Relaxed structures from a DFT study of As on Ga's site in GaAs (F-43m)

They can include metastable forms and reference structures, such as a clean host or a free molecule. Learned potentials proposed many of the starting structures, and made any amorphous part.

A periodic cell (As129Ga127, charge +2), relaxed in r2SCAN:
256
Lattice="-11.3357 11.3357 11.3357 11.3357 -11.3357 11.3357 11.3357 11.3357 -11.3357" pbc="T T T"
Ga 11.276 8.474 -8.474
Ga 8.474 11.276 -8.474
As 7.077 7.078 -7.078
As 12.757 7.093 -7.093
As 9.913 9.914 -7.057
As 7.093 12.758 -7.093
Ga 5.659 5.66 -5.66
Ga 11.326 5.67 -5.67
Ga 5.669 11.326 -5.67
Ga 8.484 8.485 -5.647
As 12.751 4.257 -4.257
As 4.256 12.751 -4.257
As 7.082 4.248 -4.248
As 4.247 7.082 -4.248
As 9.917 7.081 -4.244
As 7.08 9.917 -4.244
Ga 16.982 2.851 -2.851
Ga 2.85 16.982 -2.851
Ga 5.674 2.829 -2.829
Ga 11.333 2.837 -2.837
Ga 2.828 5.675 -2.829
Ga 8.498 5.662 -2.828
Ga 14.163 5.673 -2.837
Ga 5.662 8.498 -2.828
Ga 11.331 8.5 -2.826
Ga 2.837 11.334 -2.837
Ga 8.5 11.332 -2.826
Ga 5.673 14.163 -2.837
As 1.434 1.435 -1.435
As 7.094 1.418 -1.418
As 12.748 1.419 -1.419
As 18.392 1.422 -1.422
As 4.242 4.242 -1.422
As 9.92 4.251 -1.416
As 15.579 4.255 -1.418
As 1.417 7.094 -1.418
As 7.078 7.079 -1.416
As 12.751 7.085 -1.416
As 4.25 9.92 -1.416
As 9.916 9.916 -1.413
As 1.419 12.749 -1.419
As 7.084 12.752 -1.416
As 4.254 15.58 -1.418
As 1.421 18.392 -1.422
As 0 0 0.001
Ga 5.693 0 0
Ga 11.335 0 0
Ga 16.977 0 0
Ga 8.509 2.836 0.004
Ga 14.161 2.836 -0.004
Ga -0.001 5.694 0
Ga 5.666 5.666 0.009
Ga 11.335 5.668 0
Ga 2.835 8.509 0.004
Ga 8.498 8.498 0.002
Ga -0.001 11.336 0
Ga 5.667 11.336 0
Ga 2.835 14.162 -0.004
Ga -0.001 16.978 0
Ga 2.861 2.862 0.059
As 1.434 -1.435 1.435
As 7.094 -1.418 1.418
As 12.748 -1.419 1.419
As 18.392 -1.422 1.422
As -1.435 1.435 1.435
As 4.278 1.422 1.422
As 9.922 1.419 1.419
As 15.576 1.418 1.418
As 1.421 4.279 1.422
As 7.091 4.255 1.418
As 12.751 4.251 1.416
As -1.418 7.094 1.418
As 4.254 7.092 1.418
As 9.919 7.085 1.416
As 1.419 9.922 1.419
As 7.084 9.919 1.416
As -1.42 12.749 1.419
As 4.25 12.751 1.416
As 1.417 15.577 1.418
As -1.422 18.392 1.422
Ga 5.674 -2.829 2.829
Ga 11.333 -2.837 2.837
Ga 8.509 0.004 2.836
Ga 14.161 -0.004 2.836
Ga 11.337 2.837 2.837
Ga 16.996 2.829 2.829
Ga -2.829 5.675 2.829
Ga 8.507 5.673 2.837
Ga 14.172 5.662 2.828
Ga 0.003 8.51 2.836
Ga 5.673 8.508 2.837
Ga 11.339 8.5 2.826
Ga -2.838 11.334 2.837
Ga 2.837 11.338 2.837
Ga 8.5 11.339 2.826
Ga -0.004 14.162 2.836
Ga 5.662 14.173 2.828
Ga 2.828 16.996 2.829
Ga 16.982 -2.851 2.851
Ga 2.861 0.059 2.862
Ga 0.059 2.862 2.862
Ga 5.688 2.851 2.851
Ga 2.85 5.689 2.851
Ga -2.851 16.982 2.851
As 7.082 -4.248 4.248
As 4.242 -1.422 4.242
As -1.422 4.242 4.242
As 15.589 4.248 4.248
As -4.248 7.082 4.248
As 12.753 7.081 4.244
As 9.918 9.918 4.241
As 7.081 12.754 4.244
As 4.247 15.589 4.248
As 12.751 -4.257 4.257
As 9.92 -1.416 4.251
As 15.579 -1.418 4.255
As 1.421 1.422 4.279
As 7.091 1.418 4.255
As 12.751 1.416 4.251
As 4.257 4.258 4.258
As 9.919 4.257 4.257
As 1.418 7.092 4.255
As 7.087 7.088 4.254
As -1.417 9.92 4.251
As 4.256 9.92 4.257
As -4.257 12.751 4.257
As 1.416 12.751 4.251
As -1.419 15.58 4.255
Ga 5.659 -5.66 5.66
Ga 11.326 -5.67 5.67
Ga 2.828 -2.829 5.675
Ga 8.498 -2.828 5.662
Ga 14.163 -2.837 5.673
Ga -0.001 0 5.694
Ga 5.665 0.009 5.666
Ga 11.335 0 5.668
Ga -2.829 2.829 5.675
Ga 8.507 2.837 5.673
Ga 14.172 2.828 5.662
Ga 2.85 2.851 5.689
Ga -5.66 5.66 5.66
Ga 0.009 5.666 5.666
Ga 5.675 5.676 5.676
Ga 11.345 5.67 5.67
Ga -2.828 8.498 5.662
Ga 2.837 8.508 5.673
Ga 8.507 8.507 5.661
Ga -5.67 11.326 5.67
Ga -0.001 11.336 5.668
Ga 5.669 11.345 5.67
Ga -2.838 14.163 5.673
Ga 2.827 14.173 5.662
As 7.077 -7.078 7.078
As 12.757 -7.093 7.093
As 4.247 -4.248 7.082
As 9.917 -4.244 7.081
As 1.417 -1.418 7.094
As 7.078 -1.416 7.079
As 12.751 -1.416 7.085
As -1.418 1.418 7.094
As 4.254 1.418 7.092
As 9.919 1.415 7.085
As -4.248 4.248 7.082
As 12.753 4.244 7.081
As 1.418 4.255 7.092
As 7.087 4.254 7.088
As -7.078 7.078 7.078
As -1.416 7.079 7.079
As 4.253 7.088 7.088
As 9.913 7.093 7.093
As -4.244 9.917 7.081
As 1.415 9.919 7.085
As 7.093 9.914 7.093
As -7.094 12.758 7.093
As -1.416 12.752 7.085
As 4.243 12.754 7.081
Ga 11.276 -8.474 8.474
Ga 8.484 -5.647 8.485
Ga 5.662 -2.828 8.498
Ga 11.331 -2.826 8.5
Ga 2.835 0.004 8.51
Ga 8.498 0.002 8.498
Ga 0.003 2.836 8.51
Ga 5.673 2.837 8.508
Ga 11.339 2.826 8.5
Ga -2.828 5.662 8.498
Ga 2.837 5.673 8.508
Ga 8.507 5.661 8.507
Ga -5.647 8.485 8.485
Ga 0.002 8.498 8.498
Ga 5.66 8.507 8.507
Ga 11.395 8.474 8.474
Ga -8.475 11.276 8.474
Ga -2.827 11.332 8.5
Ga 2.826 11.339 8.5
Ga 8.474 11.395 8.474
As 9.913 -7.057 9.914
As 7.08 -4.244 9.917
As 4.25 -1.416 9.92
As 9.916 -1.413 9.916
As 1.419 1.419 9.922
As 7.084 1.416 9.919
As 9.918 4.241 9.918
As -1.417 4.251 9.92
As 4.256 4.257 9.92
As -4.244 7.081 9.917
As 1.415 7.085 9.919
As 7.093 7.093 9.914
As -7.057 9.914 9.914
As -1.414 9.916 9.916
As 4.241 9.918 9.918
As 9.901 9.901 9.901
Ga 8.474 -8.474 11.276
Ga 5.669 -5.67 11.326
Ga 2.837 -2.837 11.334
Ga 8.499 -2.826 11.332
Ga -0.001 0 11.336
Ga 5.667 0 11.336
Ga -2.838 2.837 11.334
Ga 2.837 2.837 11.338
Ga 8.5 2.826 11.339
Ga -5.67 5.669 11.326
Ga 0 5.668 11.336
Ga 5.669 5.67 11.345
Ga -8.475 8.474 11.276
Ga -2.827 8.5 11.332
Ga 2.826 8.5 11.339
Ga 8.474 8.474 11.395
As 1.419 -1.419 12.749
As -1.42 1.419 12.749
As 7.093 -7.093 12.757
As 4.256 -4.257 12.751
As 7.084 -1.416 12.752
As 4.25 1.416 12.751
As 7.08 4.244 12.754
As -4.257 4.257 12.751
As 1.416 4.251 12.751
As -7.094 7.093 12.757
As -1.416 7.085 12.752
As 4.243 7.081 12.754
Ga 5.673 -2.837 14.163
Ga 2.835 -0.004 14.162
Ga -0.004 2.836 14.162
Ga 5.662 2.828 14.173
Ga -2.838 5.673 14.163
Ga 2.827 5.662 14.173
As 4.254 -1.418 15.58
As 1.417 1.418 15.577
As 4.247 4.248 15.589
As -1.419 4.255 15.58
Ga 2.85 -2.851 16.982
Ga 0 0 16.978
Ga 2.828 2.829 16.996
Ga -2.851 2.851 16.982
As 1.421 -1.422 18.393
As -1.422 1.422 18.393

A periodic cell (As129Ga127, charge +1, net moment 1 μB), relaxed in r2SCAN:
256
Lattice="-11.3357 11.3357 11.3357 11.3357 -11.3357 11.3357 11.3357 11.3357 -11.3357" pbc="T T T"
Ga 11.304 8.474 -8.474
Ga 8.474 11.305 -8.474
As 7.081 7.082 -7.081
As 12.756 7.08 -7.079
As 9.916 9.916 -7.069
As 7.079 12.757 -7.079
Ga 5.663 5.664 -5.664
Ga 11.331 5.663 -5.662
Ga 8.492 8.493 -5.656
Ga 5.662 11.331 -5.662
As 12.752 4.25 -4.249
As 7.085 4.25 -4.25
As 4.249 7.085 -4.25
As 9.918 7.083 -4.247
As 7.082 9.918 -4.247
As 4.249 12.752 -4.249
Ga 5.673 2.832 -2.832
Ga 11.334 2.833 -2.833
Ga 16.991 2.843 -2.843
Ga 2.832 5.673 -2.832
Ga 8.5 5.666 -2.83
Ga 14.166 5.67 -2.835
Ga 5.665 8.501 -2.83
Ga 11.333 8.501 -2.83
Ga 2.833 11.335 -2.833
Ga 8.5 11.334 -2.83
Ga 5.669 14.166 -2.835
Ga 2.842 16.992 -2.843
As 1.472 1.473 -1.473
As 7.089 1.418 -1.418
As 12.751 1.417 -1.417
As 18.405 1.419 -1.419
As 4.256 4.256 -1.421
As 9.919 4.251 -1.416
As 15.582 4.253 -1.417
As 1.417 7.09 -1.417
As 7.085 7.086 -1.416
As 12.751 7.085 -1.416
As 4.25 9.919 -1.416
As 9.918 9.919 -1.415
As 1.416 12.751 -1.417
As 7.084 12.752 -1.416
As 4.253 15.583 -1.417
As 1.419 18.405 -1.419
As -0.001 0 0.001
Ga 5.682 0 0
Ga 11.335 0 0
Ga 16.988 0 0
Ga 8.505 2.835 0.002
Ga 14.165 2.835 -0.002
Ga 2.861 2.861 0.031
Ga -0.001 5.682 0
Ga 5.673 5.673 0.005
Ga 11.335 5.668 0
Ga 2.834 8.506 0.002
Ga 8.502 8.503 0.001
Ga -0.001 11.336 0
Ga 5.667 11.336 0
Ga 2.834 14.166 -0.002
Ga -0.001 16.989 0
As 7.089 -1.418 1.418
As 12.751 -1.417 1.417
As 18.405 -1.419 1.42
As 4.265 1.419 1.42
As 9.919 1.417 1.417
As 15.581 1.418 1.418
As 1.419 4.266 1.42
As 7.088 4.253 1.418
As 12.751 4.251 1.417
As -1.418 7.09 1.418
As 4.253 7.088 1.418
As 9.919 7.085 1.416
As 1.416 9.92 1.417
As 7.084 9.919 1.416
As -1.417 12.751 1.417
As 4.25 12.752 1.417
As 1.417 15.581 1.418
As -1.42 18.405 1.42
As 1.472 -1.473 1.473
As -1.474 1.473 1.473
Ga 5.673 -2.832 2.833
Ga 11.334 -2.833 2.833
Ga 16.991 -2.843 2.843
Ga 8.505 0.002 2.835
Ga 14.165 -0.002 2.835
Ga 5.679 2.843 2.843
Ga 11.336 2.833 2.833
Ga 16.997 2.832 2.833
Ga -2.833 5.673 2.833
Ga 2.842 5.679 2.843
Ga 8.505 5.67 2.835
Ga 14.17 5.666 2.831
Ga 0.001 8.506 2.835
Ga 5.669 8.505 2.835
Ga 11.337 8.501 2.83
Ga -2.834 11.335 2.833
Ga 2.833 11.337 2.833
Ga 8.5 11.338 2.83
Ga -0.002 14.166 2.835
Ga 5.665 14.171 2.831
Ga -2.843 16.992 2.843
Ga 2.832 16.998 2.833
Ga 2.861 0.031 2.862
Ga 0.03 2.861 2.862
As 12.752 -4.25 4.25
As 9.919 4.25 4.25
As 12.752 7.083 4.247
As 4.249 9.919 4.25
As 9.917 9.918 4.246
As -4.25 12.752 4.25
As 7.082 12.753 4.247
As 7.085 -4.25 4.25
As 4.256 -1.421 4.256
As 9.919 -1.416 4.251
As 15.582 -1.417 4.253
As 1.419 1.419 4.266
As 7.088 1.417 4.253
As 12.751 1.416 4.251
As -1.421 4.256 4.256
As 4.254 4.254 4.254
As 15.586 4.25 4.25
As -4.251 7.085 4.25
As 1.417 7.089 4.253
As 7.085 7.086 4.251
As -1.417 9.919 4.251
As 1.416 12.752 4.251
As -1.418 15.583 4.253
As 4.25 15.586 4.25
Ga 5.663 -5.664 5.664
Ga 11.331 -5.662 5.663
Ga 2.832 -2.832 5.674
Ga 8.5 -2.83 5.666
Ga 14.166 -2.835 5.67
Ga -0.001 0 5.683
Ga 5.673 0.004 5.673
Ga 11.335 0 5.668
Ga -2.833 2.832 5.674
Ga 2.842 2.843 5.68
Ga 8.505 2.835 5.67
Ga 14.17 2.83 5.666
Ga -5.664 5.664 5.664
Ga 0.004 5.673 5.673
Ga 5.671 5.672 5.672
Ga 11.34 5.663 5.663
Ga -2.831 8.501 5.666
Ga 2.834 8.505 5.67
Ga 8.503 8.503 5.663
Ga -5.663 11.331 5.663
Ga -0.001 11.336 5.668
Ga 5.662 11.34 5.663
Ga -2.835 14.166 5.67
Ga 2.83 14.171 5.666
As 7.081 -7.082 7.082
As 12.756 -7.08 7.08
As 4.25 -4.25 7.085
As 9.918 -4.247 7.083
As 1.417 -1.418 7.09
As 7.085 -1.417 7.086
As 12.751 -1.416 7.085
As -1.418 1.418 7.09
As 4.253 1.417 7.089
As 9.919 1.416 7.085
As 12.752 4.247 7.083
As -4.251 4.25 7.085
As 1.417 4.253 7.089
As 7.085 4.251 7.086
As -7.082 7.082 7.082
As -1.417 7.086 7.086
As 4.25 7.086 7.086
As 9.914 7.08 7.08
As -4.248 9.918 7.083
As 1.416 9.919 7.085
As 7.079 9.915 7.08
As -7.08 12.756 7.08
As -1.417 12.752 7.085
As 4.247 12.753 7.083
Ga 11.304 -8.474 8.475
Ga 8.492 -5.656 8.493
Ga 5.665 -2.83 8.501
Ga 11.333 -2.83 8.501
Ga 2.834 0.002 8.506
Ga 8.502 0.001 8.503
Ga 0.001 2.835 8.506
Ga 5.669 2.835 8.505
Ga 11.337 2.83 8.501
Ga -2.831 5.666 8.501
Ga 2.834 5.67 8.505
Ga 8.503 5.662 8.503
Ga -5.657 8.493 8.493
Ga 0.001 8.503 8.503
Ga 5.662 8.503 8.503
Ga 11.366 8.474 8.474
Ga -8.475 11.305 8.474
Ga -2.831 11.334 8.501
Ga 2.829 11.338 8.501
Ga 8.474 11.367 8.474
As 9.916 -7.07 9.916
As 7.082 -4.247 9.919
As 4.25 -1.416 9.92
As 9.918 -1.416 9.919
As 1.416 1.417 9.92
As 7.084 1.416 9.919
As 4.249 4.25 9.919
As 9.917 4.246 9.918
As -1.417 4.251 9.92
As -4.248 7.083 9.919
As 1.416 7.085 9.919
As 7.079 7.08 9.915
As -7.07 9.916 9.916
As -1.416 9.919 9.919
As 4.245 9.918 9.918
As 9.862 9.863 9.863
Ga 8.474 -8.474 11.305
Ga 5.662 -5.662 11.331
Ga 2.833 -2.833 11.335
Ga 8.5 -2.83 11.334
Ga -0.001 0 11.336
Ga 5.667 0 11.336
Ga -2.834 2.833 11.335
Ga 2.833 2.833 11.337
Ga 8.5 2.83 11.338
Ga -5.663 5.663 11.331
Ga -0.001 5.668 11.336
Ga 5.662 5.663 11.34
Ga -8.475 8.474 11.305
Ga -2.831 8.501 11.334
Ga 2.829 8.501 11.338
Ga 8.474 8.474 11.367
As 7.079 -7.08 12.757
As 4.249 -4.25 12.752
As 1.416 -1.417 12.752
As 7.084 -1.416 12.752
As -1.417 1.417 12.752
As 4.25 1.416 12.752
As -4.25 4.25 12.752
As 7.082 4.247 12.753
As 1.416 4.251 12.752
As -7.08 7.08 12.757
As -1.417 7.085 12.752
As 4.247 7.083 12.753
Ga 5.669 -2.835 14.166
Ga 2.834 -0.002 14.166
Ga -0.002 2.835 14.166
Ga 5.665 2.83 14.171
Ga -2.835 5.67 14.166
Ga 2.83 5.666 14.171
As 4.253 -1.417 15.583
As 1.417 1.418 15.582
As -1.418 4.253 15.583
As 4.25 4.25 15.586
Ga 2.842 -2.843 16.992
Ga 0 0 16.989
Ga -2.843 2.843 16.992
Ga 2.832 2.832 16.998
As 1.419 -1.419 18.406
As -1.42 1.419 18.406

A periodic cell (As129Ga127), relaxed in r2SCAN:
256
Lattice="-11.3357 11.3357 11.3357 11.3357 -11.3357 11.3357 11.3357 11.3357 -11.3357" pbc="T T T"
Ga 11.33 8.475 -8.475
Ga 8.474 11.331 -8.474
As 7.084 7.085 -7.084
As 12.754 7.068 -7.067
As 9.918 9.919 -7.081
As 7.066 12.755 -7.067
Ga 5.667 5.668 -5.667
Ga 11.335 5.656 -5.655
Ga 8.499 8.5 -5.664
Ga 5.655 11.336 -5.655
As 7.086 4.252 -4.252
As 4.251 7.087 -4.252
As 12.752 4.243 -4.243
As 9.918 7.084 -4.25
As 7.083 9.919 -4.25
As 4.242 12.753 -4.243
Ga 5.67 2.836 -2.835
Ga 11.334 2.829 -2.829
Ga 17 2.835 -2.835
Ga 2.834 5.671 -2.835
Ga 8.502 5.669 -2.833
Ga 14.168 5.667 -2.832
Ga 5.668 8.503 -2.833
Ga 11.334 8.501 -2.833
Ga 2.828 11.336 -2.828
Ga 8.5 11.335 -2.833
Ga 5.666 14.169 -2.832
Ga 2.834 17.001 -2.835
As 1.5 1.5 -1.499
As 7.085 1.418 -1.417
As 12.753 1.414 -1.414
As 18.416 1.417 -1.416
As 4.267 4.268 -1.419
As 9.918 4.251 -1.416
As 15.585 4.252 -1.416
As 1.417 7.086 -1.417
As 7.092 7.093 -1.417
As 12.751 7.085 -1.416
As 4.249 9.919 -1.416
As 9.92 9.921 -1.418
As 1.413 12.754 -1.414
As 7.084 12.752 -1.416
As 4.251 15.586 -1.416
As 1.416 18.417 -1.417
Ga 5.671 0 0.001
Ga 11.335 0 0
Ga 16.998 0 0
As 22.669 0 0
Ga 8.501 2.835 0.001
Ga 14.168 2.835 0
Ga 2.86 2.861 0.006
Ga -0.001 5.673 0.001
Ga 5.679 5.68 0
Ga 11.335 5.668 0
Ga 2.833 8.502 0.001
Ga 8.506 8.507 0.001
Ga -0.001 11.336 0
Ga 5.667 11.336 0
Ga 2.833 14.169 0
Ga -0.001 16.999 0
As 7.085 -1.418 1.418
As 12.753 -1.414 1.415
As 18.416 -1.417 1.417
As 4.254 1.417 1.418
As 9.916 1.414 1.415
As 15.584 1.418 1.418
As 1.416 4.255 1.418
As 7.085 4.252 1.417
As 12.751 4.251 1.417
As -1.419 7.086 1.418
As 4.251 7.086 1.417
As 9.918 7.085 1.417
As 1.413 9.918 1.415
As 7.084 9.919 1.417
As -1.415 12.754 1.415
As 4.249 12.753 1.417
As 1.417 15.586 1.418
As -1.418 18.417 1.417
As 1.499 -1.499 1.5
As -1.501 1.501 1.501
Ga 5.67 -2.836 2.836
Ga 11.334 -2.829 2.829
Ga 17 -2.836 2.836
Ga 8.501 0 2.835
Ga 14.168 0 2.835
Ga 5.67 2.836 2.836
Ga 11.335 2.829 2.829
Ga 16.999 2.836 2.836
Ga -2.837 5.671 2.836
Ga 2.835 5.671 2.836
Ga 8.502 5.667 2.833
Ga 14.167 5.669 2.833
Ga -0.001 8.502 2.835
Ga 5.666 8.503 2.833
Ga 11.335 8.501 2.834
Ga -2.83 11.335 2.829
Ga 2.828 11.336 2.829
Ga 8.5 11.336 2.834
Ga -0.001 14.169 2.835
Ga 5.668 14.168 2.834
Ga -2.837 17.001 2.836
Ga 2.834 17 2.836
Ga 2.86 0.006 2.861
Ga 0.004 2.861 2.862
As 12.752 -4.243 4.244
As 9.917 4.243 4.243
As 7.083 7.084 4.249
As 4.241 9.919 4.243
As -4.244 12.753 4.244
As 7.086 -4.252 4.252
As 4.267 -1.42 4.269
As 9.918 -1.416 4.251
As 15.585 -1.417 4.252
As 1.416 1.417 4.255
As 7.085 1.416 4.252
As 12.751 1.416 4.251
As -1.421 4.268 4.269
As 4.25 4.251 4.251
As 15.583 4.252 4.252
As -4.253 7.087 4.252
As 1.415 7.086 4.252
As 12.751 7.084 4.251
As -1.418 9.919 4.251
As 9.917 9.918 4.25
As 1.415 12.753 4.251
As 7.083 12.752 4.251
As -1.418 15.586 4.252
As 4.251 15.584 4.252
Ga 5.667 -5.668 5.668
Ga 11.335 -5.656 5.656
Ga 2.834 -2.836 5.672
Ga 8.502 -2.833 5.669
Ga 14.167 -2.833 5.667
Ga -0.001 0 5.673
Ga 5.679 0 5.68
Ga 11.335 0 5.668
Ga -2.837 2.835 5.672
Ga 2.835 2.836 5.671
Ga 8.502 2.833 5.667
Ga 14.167 2.833 5.669
Ga -5.669 5.668 5.668
Ga -0.002 5.68 5.681
Ga 5.667 5.668 5.668
Ga 11.334 5.655 5.656
Ga -2.834 8.503 5.669
Ga 2.831 8.503 5.667
Ga 8.499 8.5 5.665
Ga -5.657 11.336 5.656
Ga -0.001 11.336 5.668
Ga 5.654 11.335 5.656
Ga -2.834 14.169 5.667
Ga 2.832 14.168 5.669
As 7.084 -7.085 7.085
As 12.754 -7.068 7.068
As 4.251 -4.252 7.088
As 9.918 -4.25 7.084
As 1.417 -1.418 7.086
As 7.092 -1.417 7.093
As 12.751 -1.417 7.086
As -1.419 1.418 7.086
As 4.251 1.416 7.086
As 9.918 1.417 7.086
As 7.083 4.248 7.084
As -4.253 4.252 7.088
As 1.415 4.252 7.086
As 12.751 4.25 7.084
As -7.086 7.085 7.085
As -1.418 7.093 7.093
As 4.247 7.084 7.084
As 9.915 7.067 7.067
As -4.251 9.919 7.084
As 1.416 9.919 7.086
As 7.066 9.916 7.067
As -7.069 12.755 7.068
As -1.418 12.752 7.085
As 4.249 12.752 7.084
Ga 11.33 -8.475 8.476
Ga 8.499 -5.665 8.501
Ga 5.668 -2.833 8.503
Ga 11.334 -2.834 8.502
Ga 2.833 0 8.503
Ga 8.506 0 8.507
Ga -0.001 2.834 8.503
Ga 5.666 2.833 8.503
Ga 11.335 2.834 8.502
Ga -2.834 5.669 8.504
Ga 2.831 5.667 8.503
Ga 8.499 5.665 8.5
Ga -5.666 8.5 8.501
Ga -0.001 8.507 8.507
Ga 5.663 8.5 8.501
Ga 11.339 8.474 8.475
Ga -8.476 11.331 8.476
Ga -2.835 11.335 8.502
Ga 2.832 11.336 8.502
Ga 8.473 11.34 8.475
As 9.832 9.833 9.834
As 9.918 -7.081 9.919
As 7.083 -4.25 9.92
As 4.25 -1.417 9.919
As 9.92 -1.418 9.922
As 1.413 1.414 9.918
As 7.084 1.417 9.92
As 4.242 4.243 9.919
As -1.418 4.251 9.919
As 9.917 4.25 9.918
As -4.251 7.084 9.92
As 1.416 7.085 9.92
As 7.066 7.067 9.916
As -7.082 9.919 9.919
As -1.419 9.921 9.922
As 4.249 9.918 9.918
Ga 8.474 -8.475 11.331
Ga 5.655 -5.656 11.337
Ga 2.828 -2.829 11.336
Ga 8.5 -2.834 11.336
Ga -0.001 0 11.336
Ga 5.667 0 11.336
Ga -2.83 2.829 11.336
Ga 2.828 2.829 11.336
Ga 8.5 2.834 11.336
Ga -5.657 5.656 11.337
Ga -0.001 5.668 11.336
Ga 5.654 5.655 11.336
Ga -8.476 8.475 11.331
Ga -2.835 8.501 11.336
Ga 2.833 8.501 11.336
Ga 8.473 8.474 11.341
As 7.067 -7.068 12.756
As 4.242 -4.243 12.753
As 1.413 -1.414 12.754
As 7.084 -1.417 12.753
As -1.416 1.414 12.754
As 4.249 1.416 12.753
As -4.244 4.243 12.753
As 1.415 4.25 12.753
As 7.083 4.25 12.753
As -7.069 7.068 12.756
As -1.418 7.085 12.753
As 4.249 7.084 12.753
Ga 5.666 -2.833 14.169
Ga 2.833 0 14.17
Ga -0.001 2.834 14.17
Ga 5.668 2.833 14.169
Ga -2.834 5.667 14.169
Ga 2.832 5.669 14.169
As 4.251 -1.417 15.586
As 1.417 1.418 15.586
As -1.418 4.252 15.586
As 4.251 4.252 15.584
Ga 2.834 -2.836 17.001
Ga -0.001 0 16.999
Ga -2.837 2.835 17.001
Ga 2.834 2.836 17.001
As 1.416 -1.417 18.418
As -1.418 1.417 18.418
